Relaxed structures: P4/nmm Ta2Se(001) on P4/mmm TiAl(101)

6 cells of Ta2Se(001) on 5 of TiAl(101), with [1-20] along [12-1]; the film is strained by +2.6% and −0.8% in the plane and −0.3% along its normal. The learned potential PET-MAD placed the film on the substrate, for up to three pairs of terminations. DFT then relaxed up to 6 Å on each side of the interface, with the rest of the substrate held and the rest of the film rigid, and the same atoms of each slab alone.

The interface (25 Al, 24 Se, 48 Ta and 25 Ti atoms), relaxed in r2SCAN+rVV10:
122
Lattice="-5.6124 4.9365 0 -8.4186 -4.9365 0 0 0 43.2" pbc="T T F"
Al -7.017 -3.885 7.319
Al -9.824 1.052 7.319
Al -7.017 1.052 7.319
Al -4.211 1.052 7.319
Al -1.405 1.052 7.319
Ti -11.226 -1.431 7.44
Ti -8.42 -1.431 7.44
Ti -5.614 -1.431 7.44
Ti -2.808 -1.431 7.44
Ti -5.614 3.506 7.44
Ti -8.42 -4.78 9.72
Al -9.821 -2.311 9.696
Al -7.015 -2.311 9.696
Al -4.208 -2.311 9.696
Ti -11.226 0.156 9.72
Ti -8.42 0.156 9.72
Ti -5.614 0.156 9.72
Ti -2.807 0.156 9.72
Al -7.015 2.625 9.696
Al -4.208 2.625 9.696
Ti -8.419 -3.19 12.009
Ti -5.612 -3.19 12.009
Al -12.628 -0.722 12.009
Al -9.822 -0.722 12.009
Al -7.016 -0.722 12.009
Al -4.209 -0.722 12.009
Al -1.403 -0.722 12.009
Ti -8.419 1.746 12.009
Ti -5.612 1.746 12.009
Ti -2.806 1.746 12.009
Al -7.003 -4.088 14.311
Ti -11.212 -1.581 14.306
Ti -8.415 -1.627 14.283
Ti -5.617 -1.568 14.322
Ti -2.815 -1.616 14.33
Al -1.429 0.839 14.317
Al -9.826 0.854 14.333
Al -7.011 0.859 14.336
Ti -5.601 3.303 14.317
Al -4.196 0.863 14.365
Al -7.022 -2.541 16.443
Al -9.796 -2.524 16.462
Al -9.9 2.373 16.498
Al -7.052 2.44 16.505
Al -4.134 2.468 16.524
Ti -0.045 -0.023 16.575
Ti -8.373 -0.084 16.657
Ti -2.835 -0.095 16.794
Ti -11.279 -0.014 16.78
Ti -5.627 0.129 16.795
Se -6.503 -1.227 18.836
Se -5.506 2.051 18.843
Se -9.759 -0.384 18.855
Se -13.02 0.423 18.858
Se -2.269 1.283 18.884
Se -8.841 2.9 18.863
Ta -8.589 -2.455 20.018
Ta -11.866 -1.66 20.021
Ta -4.384 0.014 20.007
Ta -7.678 0.865 19.989
Ta -10.946 1.688 20.018
Ta -6.698 4.1 19.957
Ta -6.488 -1.209 21.656
Ta -9.759 -0.391 21.657
Ta -13.038 0.424 21.663
Ta -2.276 1.238 21.674
Ta -5.557 2.069 21.67
Ta -8.818 2.902 21.672
Ta -8.591 -2.451 23.172
Ta -11.864 -1.629 23.172
Ta -4.381 0.017 23.172
Ta -7.655 0.84 23.172
Ta -10.929 1.662 23.172
Ta -6.72 4.131 23.172
Ta -6.487 -1.218 24.789
Ta -9.761 -0.395 24.789
Ta -13.034 0.428 24.789
Ta -2.277 1.251 24.789
Ta -5.551 2.073 24.789
Ta -8.825 2.896 24.789
Se -8.59 -2.452 25.991
Se -11.864 -1.629 25.991
Se -4.38 0.017 25.991
Se -7.654 0.839 25.991
Se -10.928 1.662 25.991
Se -6.719 4.13 25.991
Se -6.486 -1.217 28.782
Se -9.76 -0.394 28.782
Se -13.034 0.429 28.782
Se -2.277 1.251 28.782
Se -5.551 2.074 28.782
Se -8.825 2.897 28.782
Ta -8.591 -2.451 29.985
Ta -11.864 -1.628 29.985
Ta -4.381 0.017 29.985
Ta -7.655 0.84 29.985
Ta -10.929 1.663 29.985
Ta -6.72 4.131 29.985
Ta -6.486 -1.217 31.601
Ta -9.759 -0.394 31.601
Ta -13.033 0.429 31.601
Ta -2.276 1.252 31.601
Ta -5.55 2.074 31.601
Ta -8.824 2.897 31.601
Ta -8.589 -2.45 33.112
Ta -11.863 -1.627 33.112
Ta -4.38 0.018 33.112
Ta -7.653 0.841 33.112
Ta -10.927 1.664 33.112
Ta -6.718 4.132 33.112
Ta -6.492 -1.221 34.704
Ta -9.765 -0.399 34.704
Ta -13.039 0.424 34.704
Ta -2.282 1.247 34.704
Ta -5.556 2.07 34.704
Ta -8.83 2.892 34.704
Se -8.592 -2.45 35.899
Se -11.866 -1.627 35.899
Se -4.383 0.018 35.899
Se -7.657 0.841 35.899
Se -10.931 1.664 35.899
Se -6.721 4.132 35.899

The strained slab of P4/nmm Ta2Se(001) alone (24 Se and 48 Ta atoms), relaxed in r2SCAN+rVV10:
72
Lattice="-5.6124 4.9365 0 -8.4186 -4.9365 0 0 0 30.24" pbc="T T F"
Se -6.493 -1.203 6.603
Se -9.767 -0.38 6.603
Se -13.041 0.443 6.603
Se -2.284 1.266 6.603
Se -5.558 2.088 6.603
Se -8.832 2.911 6.603
Ta -8.599 -2.437 7.802
Ta -11.873 -1.615 7.803
Ta -4.389 0.031 7.803
Ta -7.663 0.853 7.802
Ta -10.937 1.676 7.803
Ta -6.728 4.145 7.802
Ta -6.492 -1.202 9.413
Ta -9.766 -0.38 9.413
Ta -13.04 0.443 9.413
Ta -2.283 1.266 9.413
Ta -5.557 2.089 9.413
Ta -8.831 2.911 9.413
Ta -8.596 -2.436 10.908
Ta -11.87 -1.613 10.908
Ta -4.387 0.032 10.908
Ta -7.661 0.855 10.908
Ta -10.935 1.678 10.908
Ta -6.726 4.146 10.908
Ta -6.492 -1.202 12.524
Ta -9.766 -0.38 12.524
Ta -13.04 0.443 12.524
Ta -2.283 1.266 12.524
Ta -5.557 2.089 12.524
Ta -8.831 2.911 12.524
Se -8.595 -2.436 13.726
Se -11.869 -1.614 13.726
Se -4.386 0.032 13.726
Se -7.66 0.855 13.726
Se -10.934 1.677 13.726
Se -6.725 4.145 13.726
Se -6.492 -1.202 16.517
Se -9.766 -0.379 16.517
Se -13.04 0.444 16.517
Se -2.283 1.266 16.517
Se -5.557 2.089 16.517
Se -8.83 2.912 16.517
Ta -8.596 -2.436 17.72
Ta -11.87 -1.613 17.72
Ta -4.387 0.032 17.72
Ta -7.661 0.855 17.72
Ta -10.935 1.678 17.72
Ta -6.725 4.146 17.72
Ta -6.491 -1.201 19.336
Ta -9.765 -0.379 19.336
Ta -13.039 0.444 19.336
Ta -2.282 1.267 19.336
Ta -5.556 2.09 19.336
Ta -8.83 2.912 19.336
Ta -8.594 -2.435 20.847
Ta -11.868 -1.612 20.847
Ta -4.385 0.034 20.847
Ta -7.659 0.856 20.847
Ta -10.933 1.679 20.847
Ta -6.724 4.147 20.847
Ta -6.497 -1.206 22.439
Ta -9.771 -0.383 22.439
Ta -13.045 0.439 22.439
Ta -2.288 1.262 22.439
Ta -5.562 2.085 22.439
Ta -8.836 2.908 22.439
Se -8.598 -2.435 23.634
Se -11.872 -1.612 23.634
Se -4.388 0.034 23.634
Se -7.662 0.856 23.634
Se -10.936 1.679 23.634
Se -6.727 4.147 23.634
